Relaxed structures from a DFT study of the aqueous equilibrium [Ni(H2O)6]²⁺ + C5H10NO2S⁻ ⇌ [Ni(C5H10NO2S)(H2O)3]⁺ + 3 H2O; ligand, in any protonation state: L-methioninate

They can include metastable forms and fragments. Learned potentials proposed many of the starting structures.

A dissolved species (5 C, 16 H, 1 N, 1 Ni, 5 O and 1 S atoms, charge +1, triplet), relaxed in B3LYP-D4 in a continuum of water:
29
pbc="F F F"
Ni 0.968 0.707 0.068
N -0.822 0.613 1.085
C -0.97 -0.781 1.558
C -1.59 -1.68 0.471
C -0.67 -2.139 -0.661
S 0.163 -0.847 -1.641
C -1.233 -0.025 -2.449
C 0.413 -1.324 1.968
O 1.421 -0.818 1.361
O 0.48 -2.239 2.806
H -1.654 0.906 0.567
H -0.751 1.245 1.887
H -1.627 -0.816 2.439
H -1.963 -2.593 0.962
H -2.475 -1.165 0.065
H -1.235 -2.757 -1.374
H 0.155 -2.759 -0.279
H -1.908 0.435 -1.716
H -0.81 0.752 -3.099
H -1.776 -0.76 -3.06
O 0.523 2.445 -1.054
O 1.849 2.063 1.479
O 2.881 0.732 -0.853
H 3.51 1.239 -0.314
H -0.412 2.585 -1.274
H 1.859 1.691 2.377
H 0.998 2.519 -1.898
H 1.377 2.908 1.557
H 3.299 -0.136 -0.976

A dissolved species (5 C, 18 H, 1 N, 1 Ni, 6 O and 1 S atoms, charge +1, triplet), relaxed in B3LYP-D4 in a continuum of water:
32
pbc="F F F"
Ni 0.335 0.745 0.835
N -1.631 0.093 0.506
C -2.087 -0.891 -0.505
C -1.559 -0.572 -1.91
C -0.052 -0.734 -2.117
S 0.867 0.718 -1.514
C 2.572 0.133 -1.648
C -1.79 -2.352 -0.1
O -2.328 -3.238 -0.802
O -1.051 -2.576 0.907
H -2.131 0.968 0.327
H -1.961 -0.216 1.425
H -3.187 -0.837 -0.564
H -2.066 -1.25 -2.61
H -1.877 0.447 -2.19
H 0.34 -1.627 -1.609
H 0.177 -0.822 -3.189
H 2.791 -0.094 -2.701
H 2.721 -0.756 -1.021
H 3.222 0.948 -1.305
O 1.086 -1.152 1.189
O -0.246 2.794 0.683
O 2.237 1.503 1.415
O -0.163 0.966 2.909
H 0.275 -1.75 1.138
H 1.424 -1.235 2.094
H -0.753 3.055 -0.102
H -0.793 3.066 1.438
H 2.481 2.365 1.041
H 2.99 0.919 1.232
H -0.461 0.144 3.334
H 0.62 1.239 3.414

A dissolved species (5 C, 14 H, 1 N, 1 Ni, 4 O and 1 S atoms, charge +1, triplet), relaxed in B3LYP-D4 in a continuum of water:
26
pbc="F F F"
Ni -1.237 -0.371 0.304
N 0.083 -1.088 1.697
C 1.069 -0.002 1.901
C 2.154 -0.02 0.805
C 1.756 0.517 -0.57
S 0.43 -0.453 -1.375
C -0.102 0.701 -2.661
C 0.32 1.344 1.886
O 0.799 2.319 2.482
O -0.76 1.374 1.189
H 0.555 -1.968 1.473
H -0.434 -1.258 2.565
H 1.568 -0.113 2.874
H 2.544 -1.047 0.724
H 2.991 0.604 1.154
H 1.407 1.558 -0.511
H 2.622 0.485 -1.246
H -0.953 0.237 -3.177
H -0.409 1.655 -2.212
H 0.724 0.854 -3.369
O -2.187 -2.18 -0.045
O -2.818 0.532 -0.663
H -3.137 0.108 -1.477
H -1.64 -2.98 0.027
H -2.68 -2.273 -0.877
H -2.664 1.463 -0.898

A dissolved species (5 C, 16 H, 1 N, 1 Ni, 5 O and 1 S atoms, charge +1, triplet), relaxed in B3LYP-D4 in a continuum of water:
29
pbc="F F F"
Ni 0.885 0.756 0.102
N -0.904 0.55 1.102
C -0.976 -0.854 1.565
C -1.54 -1.776 0.467
C -0.59 -2.174 -0.662
S 0.182 -0.831 -1.624
C -1.249 -0.072 -2.434
C 0.432 -1.323 1.976
O 1.415 -0.752 1.385
O 0.546 -2.245 2.802
H -1.75 0.799 0.584
H -0.866 1.18 1.907
H -1.634 -0.933 2.442
H -1.865 -2.712 0.948
H -2.45 -1.307 0.06
H -1.116 -2.814 -1.385
H 0.264 -2.753 -0.28
H -1.754 -0.828 -3.051
H -1.947 0.352 -1.701
H -0.86 0.728 -3.078
O 0.36 2.469 -1.022
O 1.57 2.157 1.582
O 2.801 0.885 -0.806
H 3.371 1.53 -0.355
H -0.593 2.59 -1.165
H 1.914 2.984 1.208
H 0.759 2.537 -1.904
H 2.291 1.803 2.127
H 3.304 0.054 -0.788

A dissolved species (5 C, 14 H, 1 N, 1 Ni, 4 O and 1 S atoms, charge +1, singlet), relaxed in B3LYP-D4 in a continuum of water:
26
pbc="F F F"
Ni 0.767 0.215 1.47
N 0.247 1.518 0.196
C -1.22 1.411 -0.036
C -1.574 0.505 -1.23
C -1.533 -1.012 -1.03
S 0.056 -1.78 -0.57
C 1.096 -1.377 -1.998
C -1.836 0.895 1.264
O -0.995 0.308 2.064
O -3.037 0.998 1.503
H 0.467 2.437 0.595
H 0.769 1.461 -0.684
H -1.621 2.412 -0.245
H -2.606 0.757 -1.523
H -0.937 0.804 -2.078
H -1.886 -1.496 -1.953
H -2.222 -1.32 -0.228
H 2.055 -1.89 -1.839
H 0.638 -1.747 -2.928
H 1.282 -0.296 -2.079
O 1.206 -0.979 2.933
O 2.633 0.164 0.944
H 1.811 -1.704 2.697
H 2.824 0.306 0
H 0.426 -1.397 3.337
H 3.19 0.804 1.421

A dissolved species (5 C, 14 H, 1 N, 1 Ni, 4 O and 1 S atoms, charge +1, singlet), relaxed in B3LYP-D4 in a continuum of water:
26
pbc="F F F"
Ni 0.216 1.313 -0.656
N 0.573 -0.398 -1.539
C 0.042 -1.646 -0.938
C 0.741 -1.978 0.381
C 0.59 -0.943 1.49
S 1.408 0.637 1.066
C 1.011 1.605 2.537
C -1.479 -1.627 -0.826
O -2.098 -2.344 -0.068
O -2.061 -0.795 -1.689
H 1.585 -0.518 -1.661
H 0.214 -0.307 -2.495
H 0.245 -2.479 -1.636
H 0.338 -2.93 0.752
H 1.807 -2.151 0.164
H -0.462 -0.73 1.726
H 1.092 -1.295 2.402
H 1.457 1.087 3.398
H 1.483 2.591 2.427
H -0.075 1.702 2.661
O -0.829 1.852 -2.236
O -0.201 2.98 -0.022
H -3.033 -0.857 -1.612
H -1.204 2.729 -2.043
H -1.589 1.258 -2.38
H 0.231 3.246 0.798

A dissolved species (5 C, 14 H, 1 N, 1 Ni, 4 O and 1 S atoms, charge +1, singlet), relaxed in B3LYP-D4 in a continuum of water:
26
pbc="F F F"
Ni -1.602 0.049 0.457
N -0.159 -0.985 1.118
C 0.923 -0.074 1.586
C 2.001 0.179 0.516
C 1.693 1.177 -0.602
S 0.294 0.819 -1.716
C 0.824 -0.728 -2.498
C 0.251 1.227 2.023
O 0.823 2.047 2.739
O -0.944 1.407 1.544
H 0.193 -1.666 0.439
H -0.516 -1.532 1.909
H 1.416 -0.528 2.457
H 2.297 -0.796 0.098
H 2.888 0.563 1.046
H 1.458 2.17 -0.187
H 2.594 1.299 -1.223
H 0.9 -1.549 -1.771
H 0.054 -0.982 -3.24
H 1.789 -0.593 -3.008
O -2.386 -1.387 -0.584
O -3.067 1.193 -0.095
H -3.899 0.728 -0.288
H -2.75 -2.111 -0.044
H -1.788 -1.816 -1.221
H -3.288 1.892 0.545

A dissolved species (5 C, 14 H, 1 N, 1 Ni, 4 O and 1 S atoms, charge +1, singlet), relaxed in B3LYP-D4 in a continuum of water:
26
pbc="F F F"
Ni 1.357 0.897 0.357
N -0.345 0.847 1.185
C -0.63 -0.544 1.636
C -1.444 -1.354 0.611
C -0.713 -1.931 -0.603
S 0.081 -0.768 -1.763
C -1.338 0.184 -2.366
C 0.719 -1.201 1.926
O 1.737 -0.62 1.363
O 0.813 -2.222 2.605
H -1.093 1.208 0.585
H -0.308 1.473 1.997
H -1.211 -0.502 2.568
H -1.875 -2.21 1.156
H -2.299 -0.735 0.295
H -1.42 -2.548 -1.178
H 0.105 -2.597 -0.287
H -0.952 0.861 -3.142
H -2.091 -0.483 -2.811
H -1.797 0.784 -1.568
O 1.03 2.547 -0.606
O 3.151 0.864 -0.378
H 3.524 1.735 -0.599
H 0.977 3.332 -0.031
H 0.215 2.562 -1.139
H 3.806 0.421 0.189

A dissolved species with 12 outer waters (5 C, 40 H, 1 N, 1 Ni, 17 O and 1 S atoms, charge +1, triplet), relaxed in B3LYP-D4 in a continuum of water:
65
pbc="F F F"
Ni -0.465 0.16 -0.199
N -2.353 -0.508 0.339
C -2.205 -1.815 1.01
C -2.18 -2.975 -0.005
C -0.875 -3.19 -0.772
S -0.233 -1.782 -1.736
C -1.484 -1.608 -3.031
C -0.905 -1.818 1.827
O 0.035 -1.071 1.385
O -0.805 -2.568 2.817
H -3.017 -0.57 -0.436
H -2.751 0.166 0.997
H -3.043 -1.989 1.701
H -2.381 -3.909 0.541
H -3.021 -2.835 -0.703
H -0.988 -4.027 -1.476
H -0.05 -3.448 -0.092
H -1.56 -2.552 -3.587
H -2.455 -1.334 -2.602
H -1.138 -0.809 -3.699
O -1.115 1.457 -1.724
O -0.5 1.748 1.231
O 1.495 0.702 -0.746
H 1.835 1.556 -0.387
H -2.077 1.348 -1.954
H -0.556 2.621 0.78
H -0.568 1.379 -2.54
H 0.331 1.764 1.783
H 2.206 0.045 -0.507
O -3.786 3.113 0.175
H -2.934 3.551 -0.03
H -3.601 2.632 1.015
O 5.117 1.244 -0.23
H 4.625 0.388 -0.231
H 5.489 1.325 -1.121
O 0.969 1.065 -3.441
H 1.385 0.961 -2.554
H 1.377 1.856 -3.823
O 3.481 -0.955 -0.03
H 3.231 -1.117 0.911
H 3.339 -1.793 -0.529
O 1.518 -2.859 4.274
H 0.689 -2.78 3.738
H 1.82 -3.77 4.136
O -1.104 3.845 -0.426
H -1.025 3.121 -1.091
H -0.583 4.589 -0.761
O -2.956 1.686 2.426
H -3.041 2.034 3.326
H -1.999 1.754 2.194
O -3.778 1.287 -1.866
H -3.882 1.949 -1.133
H -4.247 1.668 -2.623
O 2.85 -3.141 -1.6
H 2.03 -2.816 -2.014
H 3.46 -3.283 -2.341
O 1.8 1.823 2.637
H 2.316 2.218 1.9
H 2.116 0.894 2.7
O 2.447 -0.91 2.492
H 2.41 -1.576 3.212
H 1.54 -0.99 2.091
O 2.938 2.783 0.301
H 3.803 2.353 0.074
H 3.01 3.71 0.029
